Relaxed point defects in Ag2ZnSiTe4 (I-4)

Each is one defect in a periodic cell, named by the atoms that it adds and removes. Nearby atoms may have rearranged, and its site needn't be the most stable one. Unless it was free, the lattice is the bulk crystal's, which may come from another functional.

One Te vacancy (Ag12Si6Te23Zn6, charge +2), relaxed in r2SCAN+rVV10:
47
Lattice="-9.4541 3.1514 -5.9082 -3.1514 9.4541 5.9082 3.1514 9.4541 -5.9082" pbc="T T T"
Ag -6.349 9.403 -8.9
Te -4.572 11.019 -7.482
Te -7.945 7.733 -7.389
Te -7.928 14.007 -7.444
Zn -6.563 12.117 -6.337
Zn -6.391 6.313 -5.857
Ag -9.411 9.53 -5.883
Ag -3.152 9.413 -5.764
Te -1.311 10.916 -4.48
Te -7.734 17.234 -4.5
Te -7.762 4.649 -4.396
Te -4.914 7.894 -4.375
Te 1.442 7.913 -4.442
Te -7.73 11.055 -4.321
Si -6.319 3.141 -2.993
Ag -9.47 6.317 -2.975
Si 0.008 9.387 -2.97
Si -6.303 9.456 -2.961
Ag -3.208 6.271 -2.863
Ag -9.536 12.691 -2.92
Si -6.573 16.115 -2.653
Ag -2.733 12.236 -2.611
Te -1.473 1.724 -1.51
Te -4.792 4.448 -1.46
Te -7.858 8.048 -1.516
Te -1.542 8.035 -1.492
Te -11.079 10.87 -1.512
Te -4.821 10.918 -1.496
Te -7.833 14.367 -1.466
Te -1.543 14.403 -1.523
Te -4.74 17.233 -1.483
Ag -5.898 6.602 -0.382
Ag -0.068 12.574 -0.085
Zn -3.045 3.146 -0.01
Zn -9.444 9.503 -0.008
Zn -3.181 9.48 -0.007
Ag -12.589 12.586 -0.02
Ag -6.292 12.651 0.033
Zn -3.174 15.722 0.065
Te -1.711 4.817 1.477
Te -8.038 11.117 1.459
Te -1.751 11.115 1.478
Te -4.597 14.146 1.549
Te -4.575 7.884 1.56
Si -3.135 6.315 2.922
Ag -6.324 9.55 2.946
Si -3.148 12.62 2.948

One Te vacancy (Ag12Si6Te23Zn6, charge -2), relaxed in r2SCAN+rVV10:
47
Lattice="-9.4541 3.1514 -5.9082 -3.1514 9.4541 5.9082 3.1514 9.4541 -5.9082" pbc="T T T"
Si -3.203 12.491 -8.861
Ag -6.396 15.695 -8.814
Ag -6.06 9.437 -8.661
Te -8.002 7.751 -7.383
Te -4.812 11.483 -7.251
Te -7.867 13.96 -7.24
Ag -3.414 9.46 -6.14
Ag -3.264 15.533 -6.053
Zn -6.402 6.253 -5.908
Zn 0.001 12.549 -5.932
Zn -6.406 18.792 -5.918
Ag -9.374 9.632 -5.768
Zn -5.468 14.371 -5.428
Te -1.388 10.783 -4.553
Te -7.417 11.16 -4.575
Te -7.768 4.611 -4.384
Te -4.937 7.9 -4.427
Te -7.726 17.169 -4.354
Te 1.451 7.847 -4.277
Ag -9.361 12.454 -3.056
Si -6.175 15.43 -3.092
Ag -3.131 6.302 -3.003
Si -6.372 9.49 -3.048
Si -0.044 15.71 -3.01
Ag -3.202 18.84 -2.956
Si 0.064 9.488 -2.891
Ag -2.754 12.243 -2.722
Te -4.733 4.484 -1.6
Te -11.112 10.83 -1.569
Te -1.515 1.668 -1.535
Te -7.825 8.026 -1.54
Te -1.537 8.037 -1.507
Te -4.832 10.887 -1.527
Te -7.951 14.328 -1.511
Te -1.623 14.399 -1.515
Te -4.9 17.16 -1.526
Ag -0.062 12.614 -0.075
Zn -3.244 9.417 -0.014
Ag -6.41 12.616 -0.036
Zn -3.253 15.902 0.032
Ag -0.04 18.807 0.024
Te -1.73 4.778 1.447
Te -4.682 7.698 1.422
Te -8.098 11.008 1.45
Te -4.568 14.065 1.448
Te -1.753 11.029 1.491
Si -3.145 12.577 2.943

One Te vacancy (Ag12Si6Te23Zn6, charge +1, atomic moments summing to 0.6 μB), relaxed in r2SCAN+rVV10:
47
Lattice="-9.4541 3.1514 -5.9082 -3.1514 9.4541 5.9082 3.1514 9.4541 -5.9082" pbc="T T T"
Ag -6.335 9.406 -8.876
Te -4.567 11.045 -7.459
Te -7.966 7.739 -7.38
Te -7.949 14.018 -7.416
Zn -6.568 12.131 -6.328
Zn -6.359 6.3 -5.903
Ag -9.423 9.54 -5.872
Zn -6.364 18.914 -5.87
Ag -9.441 22.032 -5.919
Ag -3.157 9.407 -5.758
Te -1.326 10.933 -4.464
Te -7.757 4.664 -4.398
Te -4.931 7.904 -4.376
Te 1.435 7.908 -4.419
Te -7.719 17.236 -4.408
Te -7.735 11.061 -4.312
Si -6.316 3.139 -3.004
Ag -9.475 6.322 -2.956
Si 0.011 9.403 -2.967
Si -6.24 15.723 -2.996
Ag -3.202 6.274 -2.886
Si -6.306 9.463 -2.949
Ag -9.508 12.737 -2.873
Ag -3.228 18.952 -2.899
Ag -2.759 12.276 -2.612
Te -1.48 1.714 -1.527
Te -4.787 4.456 -1.469
Te -1.547 8.045 -1.494
Te -7.866 8.067 -1.495
Te -11.072 10.877 -1.523
Te -4.825 10.924 -1.476
Te -7.816 14.408 -1.486
Te -1.547 14.417 -1.504
Te -4.83 17.211 -1.488
Ag -5.91 6.599 -0.368
Zn -3.046 3.134 -0.013
Zn -3.171 9.492 0.011
Ag -0.022 12.648 -0.031
Ag -6.339 12.674 0.012
Zn -3.226 15.803 0.002
Te -1.72 4.818 1.484
Te -8.045 11.098 1.463
Te -1.738 11.136 1.48
Te -4.591 14.153 1.512
Te -4.579 7.895 1.568
Si -3.146 6.32 2.934
Si -3.16 12.634 2.938

One Te vacancy (Ag12Si6Te23Zn6, charge -1, atomic moments summing to 0.6 μB), loosely relaxed in r2SCAN+rVV10:
47
Lattice="-9.4541 3.1514 -5.9082 -3.1514 9.4541 5.9082 3.1514 9.4541 -5.9082" pbc="T T T"
Si -3.184 12.541 -8.861
Ag -6.413 15.636 -8.827
Ag -6.13 9.557 -8.632
Te -7.983 7.734 -7.386
Te -7.931 13.937 -7.259
Te -4.763 11.523 -7.214
Ag -3.378 9.461 -6.121
Zn -6.306 6.263 -5.969
Ag -3.317 15.534 -5.969
Zn -6.404 18.857 -5.941
Ag -9.326 9.623 -5.724
Zn -5.388 14.09 -5.208
Te -1.39 10.809 -4.542
Te -7.37 11.146 -4.532
Te -7.72 4.644 -4.427
Te -4.891 7.881 -4.415
Te -7.796 17.259 -4.382
Te 1.444 7.857 -4.334
Si -6.272 15.538 -3.179
Ag -9.378 12.415 -3.091
Ag -3.125 6.281 -2.953
Si -6.351 9.439 -3.022
Si -0.057 15.709 -3.025
Ag -3.211 18.846 -2.958
Si 0.05 9.455 -2.906
Ag -2.875 12.292 -2.786
Te -11.145 10.846 -1.581
Te -7.878 14.283 -1.599
Te -1.652 14.38 -1.563
Te -4.92 17.11 -1.596
Te -1.533 1.68 -1.545
Te -4.757 4.517 -1.535
Te -7.87 7.999 -1.526
Te -1.51 8.009 -1.484
Te -4.83 10.843 -1.508
Ag -0.072 12.632 -0.094
Zn -3.13 3.114 -0.015
Zn -3.201 9.407 -0.002
Ag -6.382 12.607 -0.032
Zn -3.258 15.868 -0.013
Ag -0.03 18.852 0.023
Te -4.68 7.717 1.416
Te -1.718 4.785 1.459
Te -8.092 11.033 1.464
Te -1.747 11.04 1.497
Te -4.574 14.082 1.458
Si -3.147 12.582 2.941

One Zn vacancy (Ag12Si6Te24Zn5, charge -2), relaxed in r2SCAN+rVV10:
47
Lattice="-9.4541 3.1514 -5.9082 -3.1514 9.4541 5.9082 3.1514 9.4541 -5.9082" pbc="T T T"
Ag -6.276 12.585 -11.787
Si -3.152 12.532 -8.845
Ag -6.194 9.591 -8.719
Ag -6.418 15.629 -8.726
Te -7.955 7.764 -7.394
Te -4.75 11.463 -7.274
Te -7.888 13.809 -7.245
Ag -3.289 9.535 -6.028
Ag -9.368 15.74 -6.005
Zn -6.319 6.297 -5.92
Zn -0.03 12.604 -5.914
Zn -6.299 18.856 -5.925
Ag -9.412 9.542 -5.76
Ag -3.197 15.623 -5.763
Te -5.165 14.175 -4.556
Te -7.473 11.024 -4.547
Te -7.696 4.667 -4.378
Te -4.891 7.924 -4.416
Te 1.401 7.964 -4.359
Te -1.475 10.973 -4.436
Te -7.76 17.324 -4.36
Ag -9.323 12.486 -3.085
Ag -3.282 12.734 -3.101
Ag -3.137 6.309 -2.966
Si -6.385 9.426 -2.99
Si 0.007 15.736 -2.957
Si -6.267 15.759 -2.998
Ag -3.154 18.893 -2.954
Si -0.007 9.549 -2.917
Te -4.789 10.844 -1.558
Te -1.501 1.728 -1.498
Te -4.775 4.577 -1.526
Te -7.807 7.948 -1.475
Te -1.507 8.027 -1.506
Te -11.056 10.874 -1.532
Te -1.547 14.323 -1.527
Te -7.835 14.358 -1.539
Te -4.815 17.205 -1.466
Ag -6.276 12.618 -0.062
Zn -3.155 9.46 -0.036
Zn -3.13 15.803 0
Te -8.011 11.079 1.449
Te -1.714 4.752 1.521
Te -4.557 7.793 1.484
Te -1.705 11.084 1.483
Te -4.538 14.11 1.482
Si -3.117 12.597 2.95

One Zn vacancy (Ag12Si6Te24Zn5, charge -1, atomic moments summing to 0.7 μB), relaxed in r2SCAN+rVV10:
47
Lattice="-9.4541 3.1514 -5.9082 -3.1514 9.4541 5.9082 3.1514 9.4541 -5.9082" pbc="T T T"
Si -3.157 12.552 -8.847
Ag -6.214 9.561 -8.749
Ag -6.414 15.649 -8.743
Te -7.959 7.763 -7.393
Te -4.771 11.421 -7.294
Te -7.863 13.826 -7.25
Ag -3.272 9.531 -5.984
Ag -9.382 15.754 -5.983
Zn -6.318 6.294 -5.921
Zn -0.011 12.597 -5.913
Zn -6.296 18.88 -5.917
Ag -9.42 9.539 -5.76
Ag -3.206 15.607 -5.773
Te -7.466 11.024 -4.56
Te -5.183 14.18 -4.552
Te -7.711 4.677 -4.377
Te -4.895 7.934 -4.413
Te 1.418 7.955 -4.38
Te -1.457 10.988 -4.417
Te -7.748 17.32 -4.372
Ag -9.319 12.476 -3.093
Ag -3.296 12.742 -3.104
Ag -3.137 6.314 -2.975
Si -6.384 9.432 -2.967
Si -6.275 15.763 -2.977
Si 0.011 9.514 -2.921
Si 0.009 15.742 -2.947
Te -4.781 10.849 -1.552
Te -1.499 1.724 -1.511
Te -4.769 4.582 -1.523
Te -7.814 7.954 -1.46
Te -1.51 8.027 -1.505
Te -11.051 10.881 -1.532
Te -7.838 14.347 -1.539
Te -1.552 14.321 -1.531
Te -4.807 17.223 -1.475
Ag -6.282 12.611 -0.063
Zn -3.16 9.457 -0.015
Ag -12.575 12.593 0.016
Zn -3.146 15.794 0.006
Te -1.71 4.758 1.52
Te -4.563 7.776 1.478
Te -8.016 11.088 1.463
Te -1.7 11.076 1.485
Te -4.548 14.105 1.481
Ag -6.294 9.438 2.935
Si -3.116 12.598 2.946

One Si vacancy (Ag12Si5Te24Zn6, charge -4), relaxed in r2SCAN+rVV10:
47
Lattice="-9.4541 3.1514 -5.9082 -3.1514 9.4541 5.9082 3.1514 9.4541 -5.9082" pbc="T T T"
Ag -6.297 12.595 -11.784
Ag -6.232 9.286 -9.008
Si -3.142 12.537 -8.858
Ag -6.357 15.78 -8.682
Te -7.936 7.679 -7.373
Te -4.626 11.076 -7.439
Te -7.949 13.979 -7.236
Zn -6.276 6.059 -5.953
Ag -2.975 9.36 -5.952
Ag -9.428 9.475 -5.901
Zn -0.004 12.593 -5.913
Ag -9.413 15.959 -5.85
Zn -6.569 18.908 -5.86
Zn -6.023 12.608 -5.846
Ag -3.24 15.579 -5.838
Te -4.934 7.937 -4.491
Te -7.663 10.98 -4.42
Te -1.381 10.966 -4.357
Te -7.776 4.666 -4.278
Te 1.461 7.915 -4.321
Te -5.009 14.278 -4.283
Te -7.564 17.188 -4.336
Ag -3.135 6.314 -3.074
Ag -3.222 12.643 -3.104
Si -6.322 9.405 -2.955
Si -0.045 15.771 -2.964
Si 0.066 9.476 -2.908
Ag -9.336 12.713 -2.873
Ag -3.241 18.858 -2.804
Te -11.1 10.958 -1.618
Te -7.757 14.492 -1.605
Te -4.854 17.044 -1.623
Te -1.515 1.724 -1.524
Te -4.756 4.568 -1.545
Te -1.534 8.046 -1.517
Te -4.821 10.884 -1.505
Te -1.562 14.37 -1.535
Te -7.826 8.085 -1.394
Ag -6.458 12.693 -0.07
Zn -3.182 15.984 -0.096
Zn -3.191 9.482 -0.002
Te -4.524 14.12 1.397
Te -1.728 4.785 1.517
Te -4.608 7.805 1.459
Te -8.064 11.059 1.467
Te -1.729 11.123 1.466
Si -3.155 12.638 2.925

One Si vacancy (Ag12Si5Te24Zn6, charge -3, atomic moments summing to 0.7 μB), relaxed in r2SCAN+rVV10:
47
Lattice="-9.4541 3.1514 -5.9082 -3.1514 9.4541 5.9082 3.1514 9.4541 -5.9082" pbc="T T T"
Ag -6.296 12.604 -11.793
Ag -6.207 9.287 -8.935
Si -3.147 12.541 -8.848
Ag -6.357 15.782 -8.703
Te -7.916 7.665 -7.368
Te -4.63 11.096 -7.399
Te -7.969 13.993 -7.273
Zn -6.275 6.031 -5.939
Ag -2.987 9.351 -5.948
Ag -9.42 9.475 -5.914
Zn 0.007 12.591 -5.908
Ag -3.217 15.611 -5.87
Ag -9.466 15.92 -5.875
Zn -6.482 18.87 -5.865
Zn -6.094 12.645 -5.849
Te -4.934 7.925 -4.499
Te -7.678 10.996 -4.415
Te -1.393 10.967 -4.367
Te -7.589 17.139 -4.378
Te -7.78 4.656 -4.274
Te 1.482 7.914 -4.315
Te -5.001 14.334 -4.308
Ag -3.14 6.296 -3.085
Si -6.306 9.42 -2.979
Ag -3.213 12.662 -3.043
Si 0.047 9.459 -2.916
Ag -9.358 12.698 -2.84
Ag -3.225 18.868 -2.819
Te -11.089 10.921 -1.57
Te -7.762 14.502 -1.626
Te -4.843 17.06 -1.636
Te -1.511 1.727 -1.525
Te -4.75 4.563 -1.538
Te -1.545 8.03 -1.525
Te -4.827 10.906 -1.511
Te -1.579 14.395 -1.519
Te -7.802 8.074 -1.43
Ag -6.478 12.696 -0.083
Zn -3.202 16.003 -0.058
Zn -3.184 9.484 -0.011
Te -4.527 14.11 1.387
Te -1.72 4.789 1.512
Te -4.596 7.815 1.465
Te -8.059 11.061 1.478
Te -1.728 11.102 1.487
Si -3.181 6.317 2.942
Si -3.154 12.639 2.927

One interstitial Te atom (Ag12Si6Te25Zn6, charge -2), loosely relaxed in r2SCAN+rVV10:
49
Lattice="-9.4541 3.1514 -5.9082 -3.1514 9.4541 5.9082 3.1514 9.4541 -5.9082" pbc="T T T"
Si -3.155 12.398 -8.735
Ag -6.182 8.719 -8.08
Te -7.832 14.12 -7.509
Te -4.777 11.037 -7.333
Te -8.006 7.098 -6.659
Ag -8.88 9.631 -6.345
Ag -9.093 3.539 -5.994
Ag -2.982 9.49 -5.909
Zn -6.313 12.639 -5.934
Ag -9.412 15.672 -5.923
Zn -6.443 18.798 -5.938
Zn -5.775 6.316 -5.704
Te 1.278 8.589 -4.952
Te -4.829 14.27 -4.482
Te -7.383 4.688 -4.257
Te -7.749 11.114 -4.339
Te -1.491 11.212 -4.343
Te -7.778 17.193 -4.317
Te -4.628 8.03 -4.199
Te 0.964 5.876 -3.662
Ag -9.441 6.378 -3.214
Si 0.027 9.641 -3.088
Si -6.314 9.498 -2.999
Ag -9.765 12.678 -3.019
Si -6.262 15.707 -2.99
Ag -3.053 18.88 -2.858
Ag -3.066 6.171 -2.802
Ag -3.243 12.731 -2.847
Te -7.89 14.287 -1.658
Te -1.467 1.827 -1.603
Te -7.852 8.043 -1.581
Te -1.381 8.084 -1.573
Te -11.165 10.84 -1.498
Te -4.807 10.851 -1.498
Te -1.453 14.347 -1.492
Te -4.726 17.077 -1.479
Te -4.796 4.426 -1.399
Ag -6.842 12.176 -0.282
Ag -6.261 6.364 -0.095
Zn -3.072 9.44 -0.075
Zn -3.006 3.151 0.049
Zn -3.535 15.262 -0.001
Te -1.629 5.029 1.307
Te -5.293 13.794 1.261
Te -4.556 7.861 1.442
Te -1.893 11.23 1.414
Te -8.164 10.788 1.613
Si -3.286 12.984 2.779
Si -3.188 6.269 2.859

One interstitial Te atom (Ag12Si6Te25Zn6, charge -1, atomic moments summing to 0.6 μB), loosely relaxed in r2SCAN+rVV10:
49
Lattice="-9.4541 3.1514 -5.9082 -3.1514 9.4541 5.9082 3.1514 9.4541 -5.9082" pbc="T T T"
Si -3.144 12.446 -8.771
Ag -5.869 8.52 -7.981
Te -7.881 14.079 -7.546
Te -4.793 11.089 -7.428
Te -8.007 7.104 -6.694
Ag -9.131 9.538 -6.179
Ag -9.238 3.459 -6.019
Ag -3.085 9.454 -6.011
Zn -6.358 12.6 -5.961
Ag -9.42 15.677 -5.959
Zn -6.391 18.846 -5.941
Zn -5.785 6.172 -5.691
Te 1.14 8.452 -4.928
Te -4.838 14.221 -4.544
Te -7.764 11.063 -4.365
Te -1.55 11.156 -4.426
Te -7.715 17.163 -4.394
Te -7.488 4.655 -4.308
Te -4.688 8.011 -4.258
Te 1.243 5.97 -3.38
Ag -9.458 6.37 -3.167
Si -0.092 9.627 -3.058
Si -6.331 9.479 -2.996
Ag -9.732 12.655 -3.022
Si -6.249 15.659 -3.045
Si -0.057 15.74 -3.018
Ag -3.246 12.704 -2.915
Ag -3.137 18.885 -2.899
Ag -3.084 6.277 -2.79
Te -7.838 14.231 -1.665
Te -1.516 1.817 -1.644
Te -7.858 8.036 -1.574
Te -4.777 17.075 -1.55
Te -4.785 4.474 -1.459
Te -1.453 8.13 -1.493
Te -11.167 10.843 -1.494
Te -4.807 10.859 -1.531
Te -1.498 14.322 -1.503
Ag -6.261 6.353 -0.102
Ag -6.571 12.35 -0.137
Zn -3.058 3.129 -0.004
Zn -3.15 9.502 -0.015
Zn -3.299 15.52 0.048
Te -5.049 14.03 1.315
Te -1.707 4.955 1.354
Te -1.863 11.249 1.446
Te -4.584 7.858 1.462
Te -8.116 10.908 1.544
Si -3.191 12.986 2.851

One interstitial Ag atom (Ag13Si6Te24Zn6, charge +1), loosely relaxed in r2SCAN+rVV10:
49
Lattice="-9.4541 3.1514 -5.9082 -3.1514 9.4541 5.9082 3.1514 9.4541 -5.9082" pbc="T T T"
Ag -6.171 9.618 -8.898
Te -7.92 7.712 -7.424
Te -4.608 11.248 -7.374
Te -7.889 14.027 -7.442
Zn -6.251 6.298 -5.931
Ag -9.409 9.468 -5.921
Ag -3.124 9.481 -5.879
Zn -6.286 12.632 -5.897
Te 1.416 7.997 -4.476
Te -7.682 17.277 -4.458
Te -7.686 4.704 -4.416
Te -4.87 7.953 -4.439
Te -7.684 10.976 -4.429
Te -1.395 10.999 -4.404
Te -4.857 14.265 -4.423
Si -6.268 3.18 -2.98
Ag -9.424 6.34 -2.962
Ag -3.148 6.343 -2.97
Si -6.286 9.451 -2.976
Si 0.002 9.476 -2.959
Ag -9.389 12.616 -2.969
Ag -3.169 12.596 -2.972
Si -6.293 15.752 -2.978
Te -1.506 14.362 -1.573
Te -4.813 17.238 -1.552
Te -1.535 1.702 -1.462
Te -4.746 4.59 -1.524
Te -7.783 8.036 -1.505
Te -1.484 8.031 -1.517
Te -11.041 10.891 -1.524
Te -4.767 10.866 -1.521
Te -7.783 14.336 -1.509
Zn -3.155 9.425 -0.056
Zn -3.205 15.833 -0.114
Zn -3.15 3.176 -0.009
Ag -6.26 6.3 -0.013
Zn -9.413 9.474 -0.046
Ag 0.017 12.517 -0.032
Ag -12.517 12.625 -0.016
Ag -6.286 12.572 -0.024
Ag -1.548 14.291 1.431
Te -1.693 4.792 1.464
Te -4.542 7.821 1.486
Te -1.758 11.043 1.513
Te -8.027 11.097 1.486
Te -4.578 14.108 1.494
Si -3.081 6.33 2.907
Ag -6.269 9.474 2.919
Si -3.189 12.559 2.983

One interstitial Si atom (Ag12Si7Te24Zn6, charge +4), loosely relaxed in r2SCAN+rVV10:
49
Lattice="-9.4541 3.1514 -5.9082 -3.1514 9.4541 5.9082 3.1514 9.4541 -5.9082" pbc="T T T"
Ag -6.329 9.493 -8.906
Si -3.407 12.62 -8.922
Ag -6.42 15.769 -8.928
Te -7.84 7.75 -7.37
Te -4.776 11.2 -7.396
Te -7.972 14.091 -7.414
Zn -6.402 18.556 -6.19
Zn -6.212 6.289 -5.931
Ag -9.32 9.475 -5.883
Ag -3.222 9.536 -5.907
Zn -6.394 12.653 -5.928
Ag -9.419 15.851 -5.88
Ag -3.144 15.842 -5.791
Ag -9.42 21.842 -5.804
Zn -0.023 12.566 -5.655
Te -7.819 4.735 -4.531
Te -4.846 14.196 -4.477
Te 1.323 7.905 -4.384
Te -4.895 7.983 -4.428
Te -7.711 11.026 -4.358
Te -1.509 10.952 -4.35
Te -7.688 17.292 -4.339
Si -3.154 3.072 -3.177
Si -6.303 9.487 -2.954
Si -6.235 15.707 -2.993
Si -0.004 15.74 -2.957
Ag -3.15 18.68 -2.978
Ag -3.153 6.57 -2.896
Si -0.03 9.494 -2.922
Ag -9.417 12.633 -2.891
Ag -3.252 12.593 -2.908
Te -4.738 4.473 -1.656
Te -1.57 1.756 -1.552
Te -7.741 7.884 -1.624
Te -11.048 10.838 -1.526
Te -7.723 14.3 -1.469
Te -1.531 14.293 -1.545
Te -4.895 17.215 -1.466
Te -1.436 8.06 -1.406
Te -4.808 10.87 -1.413
Zn -3.051 15.925 -0.266
Zn -3.075 9.513 -0.006
Ag -6.27 12.598 0.161
Te -1.721 4.874 1.422
Te -4.471 7.837 1.449
Te -8.16 11.023 1.546
Te -1.626 11.097 1.5
Te -4.49 14.197 1.645
Si -2.943 12.598 2.981

One interstitial Si atom (Ag12Si7Te24Zn6, charge +3, atomic moments summing to 0.6 μB), relaxed in r2SCAN+rVV10:
49
Lattice="-9.4541 3.1514 -5.9082 -3.1514 9.4541 5.9082 3.1514 9.4541 -5.9082" pbc="T T T"
Ag -6.319 9.476 -8.874
Si -3.361 12.61 -8.905
Ag -6.379 15.754 -8.91
Te -7.873 7.748 -7.375
Te -4.752 11.192 -7.387
Te -7.962 14.059 -7.417
Zn -6.402 18.634 -6.126
Zn -6.238 6.316 -5.92
Ag -9.38 9.476 -5.896
Ag -3.203 9.509 -5.897
Zn -6.369 12.645 -5.916
Ag -9.422 15.818 -5.904
Ag -3.149 15.841 -5.797
Ag -9.408 21.883 -5.84
Zn -0.024 12.577 -5.713
Te -7.79 4.719 -4.499
Te -4.858 14.213 -4.45
Te 1.368 7.918 -4.386
Te -4.876 7.957 -4.401
Te -7.707 10.993 -4.384
Te -1.486 10.952 -4.358
Te -7.715 17.277 -4.354
Si -3.155 3.108 -3.149
Si -6.3 9.472 -2.955
Si -6.257 15.725 -2.981
Si -0.005 15.747 -2.965
Ag -3.154 18.825 -2.958
Ag -3.156 6.416 -2.909
Si -0.023 9.472 -2.934
Ag -9.401 12.625 -2.927
Ag -3.231 12.591 -2.919
Te -7.769 7.924 -1.588
Te -1.5 1.751 -1.487
Te -4.807 4.51 -1.538
Te -1.478 8.039 -1.453
Te -11.048 10.853 -1.542
Te -7.758 14.325 -1.477
Te -1.523 14.302 -1.544
Te -4.859 17.225 -1.491
Te -4.81 10.872 -1.435
Zn -3.046 15.919 -0.229
Zn -3.106 9.483 -0.02
Ag -6.289 12.612 0.107
Te -1.722 4.846 1.454
Te -4.508 7.858 1.49
Te -8.185 11.024 1.493
Te -1.641 11.075 1.479
Te -4.438 14.192 1.561
Si -2.964 12.589 2.955

Te in place of one Ag atom (Ag11Si6Te25Zn6, charge +1), loosely relaxed in r2SCAN+rVV10:
48
Lattice="-9.4541 3.1514 -5.9082 -3.1514 9.4541 5.9082 3.1514 9.4541 -5.9082" pbc="T T T"
Ag -6.324 12.561 -11.766
Te -6.824 15.224 -9.128
Ag -6.324 9.361 -8.892
Si -3.038 12.486 -8.836
Te -4.688 11.133 -7.479
Te -7.94 7.728 -7.342
Te -8.221 13.783 -7.24
Ag -3.134 9.467 -5.954
Zn -6.214 6.399 -5.896
Zn -0.016 12.528 -5.905
Zn -6.144 12.585 -5.879
Ag -9.396 9.46 -5.787
Ag -9.48 15.89 -5.849
Te -7.509 4.505 -4.478
Te -4.835 14.341 -4.485
Te 1.387 7.886 -4.394
Te -4.803 7.985 -4.373
Te -1.442 10.943 -4.385
Te -7.628 11.035 -4.397
Te -7.645 17.312 -4.449
Si -0.166 9.275 -2.99
Ag -9.416 12.636 -2.953
Ag -3.126 12.71 -3.027
Si -6.286 15.771 -2.974
Ag -3.245 6.23 -2.895
Si -6.17 9.565 -2.926
Te -7.788 8.109 -1.739
Te -1.474 1.73 -1.454
Te -11.057 10.919 -1.482
Te -4.663 11 -1.501
Te -7.794 14.369 -1.496
Te -1.539 14.389 -1.503
Te -4.767 17.177 -1.509
Te -4.825 4.51 -1.414
Te -1.6 7.925 -1.42
Ag -6.334 6.463 -0.137
Zn -9.35 9.423 -0.102
Zn -3.133 9.52 0.015
Ag -6.251 12.648 -0.001
Zn -3.205 15.737 0.013
Te -1.913 4.928 1.496
Te -4.613 7.895 1.466
Te -7.939 11.041 1.452
Te -1.71 11.128 1.529
Te -4.577 14.139 1.57
Si -3.234 6.463 3.024
Ag -6.276 9.487 2.996
Si -3.144 12.618 2.989

Te in place of one Ag atom (Ag11Si6Te25Zn6, charge +2, atomic moments summing to 0.6 μB), loosely relaxed in r2SCAN+rVV10:
48
Lattice="-9.4541 3.1514 -5.9082 -3.1514 9.4541 5.9082 3.1514 9.4541 -5.9082" pbc="T T T"
Ag -6.353 12.63 -11.711
Te -6.668 15.275 -9.241
Ag -6.32 9.363 -8.886
Si -3.012 12.456 -8.812
Te -4.681 11.12 -7.467
Te -7.948 7.73 -7.352
Te -8.119 13.87 -7.294
Zn -6.198 6.418 -5.93
Ag -3.135 9.456 -5.937
Zn -0.018 12.549 -5.924
Zn -6.169 12.558 -5.878
Ag -9.471 15.859 -5.852
Ag -9.419 9.459 -5.823
Te -7.425 4.464 -4.524
Te -4.853 14.294 -4.459
Te 1.396 7.893 -4.38
Te -4.825 7.979 -4.367
Te -7.697 11.035 -4.397
Te -1.441 10.962 -4.399
Te -7.654 17.292 -4.43
Si -0.129 9.333 -3
Si -6.241 9.54 -2.964
Ag -3.12 12.7 -3
Si -6.28 15.761 -2.958
Ag -3.195 6.259 -2.922
Ag -9.465 12.643 -2.927
Si -0.091 15.915 -2.865
Ag -3.137 18.901 -2.906
Te -7.808 8.087 -1.634
Te -1.489 1.726 -1.478
Te -4.798 4.536 -1.453
Te -4.736 10.963 -1.528
Te -7.802 14.361 -1.505
Te -1.537 14.385 -1.481
Te -4.77 17.166 -1.486
Te -1.566 7.984 -1.439
Te -11.096 10.947 -1.441
Ag -6.332 6.387 -0.075
Zn -9.406 9.448 -0.048
Zn -3.162 9.523 -0.003
Ag -6.26 12.65 -0.016
Zn -3.199 15.735 0.036
Te -1.914 4.949 1.488
Te -4.613 7.885 1.465
Te -7.915 11.029 1.458
Te -1.721 11.116 1.504
Te -4.577 14.127 1.56
Si -3.142 12.608 2.979

Te in place of one Zn atom (Ag12Si6Te25Zn5, charge +1, atomic moments summing to 0.7 μB), relaxed in r2SCAN+rVV10:
48
Lattice="-9.4541 3.1514 -5.9082 -3.1514 9.4541 5.9082 3.1514 9.4541 -5.9082" pbc="T T T"
Ag -6.42 9.586 -8.872
Te -4.215 10.972 -7.712
Te -7.954 7.753 -7.404
Te -7.896 13.987 -7.425
Te -6.834 11.541 -6.426
Ag -9.378 3.227 -5.935
Zn -6.301 6.366 -5.907
Ag -9.387 15.756 -5.891
Zn -6.265 18.851 -5.892
Ag -9.453 9.433 -5.802
Ag -2.943 9.357 -5.824
Ag -3.147 15.446 -5.622
Te -5.28 14.169 -4.559
Te 1.388 8.043 -4.507
Te -4.957 8.088 -4.459
Te -7.673 4.719 -4.396
Te -1.473 11.101 -4.353
Te -7.761 17.341 -4.366
Te -8.104 10.902 -3.85
Si -6.084 3.245 -3.102
Ag -3.352 12.885 -3.105
Ag -3.195 6.494 -2.981
Si -0.065 9.495 -3.022
Si -6.29 15.803 -2.975
Ag -9.364 6.367 -2.88
Si 0.012 15.715 -2.936
Si -6.33 9.425 -2.801
Ag -9.733 12.938 -2.644
Te -4.681 10.888 -1.563
Te -4.679 17.173 -1.558
Te -1.509 1.732 -1.534
Te -4.699 4.654 -1.52
Te -1.467 8.052 -1.468
Te -1.515 14.259 -1.519
Te -11.105 10.81 -1.435
Te -7.766 14.435 -1.419
Te -7.684 7.909 -1.291
Ag -6.124 12.663 -0.097
Zn -3.147 3.13 -0.044
Zn -3.153 9.438 0
Zn -3.107 15.725 -0.031
Te -7.906 11.137 1.329
Te -4.535 7.746 1.481
Te -1.797 11.166 1.469
Te -4.593 14.237 1.529
Te -1.73 4.696 1.554
Ag -6.257 9.478 2.854
Si -3.2 12.678 2.943
